Relaxed structures from a DFT study of these cases:
- a full inhibitor layer of bis(dimethylamino)dimethylsilane (bound by SiMe2(NMe2)2 → SiC6H17N2* + ½ H2) on bare Cu(111)
- an inhibitor layer of bis(dimethylamino)dimethylsilane (bound by SiMe2(NMe2)2 → SiC6H17N2* + ½ H2) on bare Cu(111)

They can include metastable forms and reference structures, such as a clean host or a free molecule. Learned potentials proposed many of the starting structures, and made any amorphous part.

A slab (C12Cu108H34N4Si2), relaxed in r2SCAN+rVV10 with the first 54 atoms held:
160
Lattice="13.0813 0 0 -6.5407 11.3288 0 0 0 25" pbc="T T F"
Cu 2.907 0 6
Cu 7.267 0 6
Cu 11.628 0 6
Cu 0.727 1.259 6
Cu 5.087 1.259 6
Cu 9.448 1.259 6
Cu -1.454 2.518 6
Cu 2.907 2.518 6
Cu 7.267 2.518 6
Cu 0.727 3.776 6
Cu 5.087 3.776 6
Cu 9.448 3.776 6
Cu -1.454 5.035 6
Cu 2.907 5.035 6
Cu 7.267 5.035 6
Cu -3.634 6.294 6
Cu 0.727 6.294 6
Cu 5.087 6.294 6
Cu -1.454 7.553 6
Cu 2.907 7.553 6
Cu 7.267 7.553 6
Cu -3.634 8.811 6
Cu 0.727 8.811 6
Cu 5.087 8.811 6
Cu -5.814 10.07 6
Cu -1.453 10.07 6
Cu 2.907 10.07 6
Cu 1.454 0 8.056
Cu 5.814 0 8.056
Cu 10.174 0 8.056
Cu -0.727 1.259 8.056
Cu 3.634 1.259 8.056
Cu 7.994 1.259 8.056
Cu 1.454 2.518 8.056
Cu 5.814 2.518 8.056
Cu 10.174 2.518 8.056
Cu -0.727 3.776 8.056
Cu 3.634 3.776 8.056
Cu 7.994 3.776 8.056
Cu -2.907 5.035 8.056
Cu 1.454 5.035 8.056
Cu 5.814 5.035 8.056
Cu -0.727 6.294 8.056
Cu 3.634 6.294 8.056
Cu 7.994 6.294 8.056
Cu -2.907 7.553 8.056
Cu 1.454 7.553 8.056
Cu 5.814 7.553 8.056
Cu -5.087 8.811 8.056
Cu -0.727 8.811 8.056
Cu 3.634 8.811 8.056
Cu -2.907 10.07 8.056
Cu 1.454 10.07 8.056
Cu 5.814 10.07 8.056
Cu 10.881 1.214 10.114
Cu 2.176 1.251 10.08
Cu 6.528 1.251 10.09
Cu -0.002 2.52 10.087
Cu 4.35 2.51 10.093
Cu 8.718 2.472 10.117
Cu 2.15 3.763 10.118
Cu 6.533 3.761 10.088
Cu 10.89 3.776 10.074
Cu 0.006 5.041 10.124
Cu 4.351 5.021 10.071
Cu 8.708 5.016 10.077
Cu -2.173 6.276 10.125
Cu 2.151 6.285 10.122
Cu 6.538 6.276 10.08
Cu -0.007 7.518 10.149
Cu 8.721 7.54 10.069
Cu 4.366 7.557 10.115
Cu -2.176 8.79 10.098
Cu 2.183 8.825 10.11
Cu 6.522 8.802 10.111
Cu -4.366 10.068 10.074
Cu -0.009 10.052 10.079
Cu -2.189 11.322 10.088
Cu 2.164 11.31 10.087
Cu 6.508 11.321 10.114
Cu 4.366 10.052 10.179
Cu 11.595 2.498 12.029
Cu 0.755 1.262 12.096
Cu 5.056 1.255 12.141
Cu 2.893 2.51 12.133
Cu 7.233 2.502 12.133
Cu 9.414 3.74 12.104
Cu 5.078 3.754 12.135
Cu -1.458 4.995 12.15
Cu 2.936 5.019 12.09
Cu 7.252 5.001 12.128
Cu 9.425 6.249 12.092
Cu 5.092 6.25 12.093
Cu 7.292 7.506 12.079
Cu 2.911 7.563 12.096
Cu -3.659 8.802 12.088
Cu 0.702 8.823 12.121
Cu -5.78 10.06 12.099
Cu -1.477 10.068 12.111
Cu -3.635 11.324 12.125
Cu 0.648 11.317 12.103
Cu 9.392 1.195 12.209
Cu 0.682 3.783 12.218
Cu -1.501 7.553 12.199
Cu 2.872 10.086 12.187
Cu 0.738 6.341 12.313
Cu 5.138 8.771 12.275
Cu 5.161 11.322 12.265
C 9.798 0.02 13.974
C -0.202 4.67 13.953
H 11.009 2.275 14.196
H -1.277 4.764 14.177
N 11.229 0.187 14.346
H 2.419 4.919 14.334
H 2.898 10.355 14.286
H 9.171 0.725 14.534
H 0.119 3.775 14.5
N 0.528 5.858 14.452
H 9.218 6.674 14.534
H 4.253 6.929 14.543
H 6.512 6.926 14.533
H -3.246 8.972 14.536
H 7.474 8.402 14.647
N 5.374 8.687 14.702
H 3.282 8.373 14.799
H -1.583 9.478 14.781
H -5.32 10.916 14.781
C 11.468 1.539 14.875
H -0.545 1.743 14.922
N -1.921 7.387 14.921
H 0.843 9.009 14.857
C 6.581 7.904 15.023
C 1.789 5.434 15.074
C 4.211 7.88 15.084
C -2.341 8.775 15.126
H -2.774 5.454 15.184
C -3.045 6.508 15.247
H 2.339 6.295 15.446
Si 5.431 10.31 15.41
Si -0.353 6.95 15.549
C -5.886 10.808 15.713
C 0.65 8.493 15.805
H 11.013 1.677 15.867
H 1.609 4.734 15.902
H 6.685 7.735 16.107
H 0.701 0.433 16.243
H 4.192 7.666 16.165
H -2.577 8.982 16.184
H -3.427 6.703 16.261
H 1.607 8.266 16.279
H -5.379 10.068 16.335
H 0.118 9.184 16.462
H 3.407 10.134 16.865
H -1 5.045 17.028
C 4.477 10.291 17.02
C -0.581 6.044 17.173
H 4.6 11.237 17.55
H 0.365 5.931 17.707
H 4.838 9.499 17.681
H -1.264 6.594 17.826
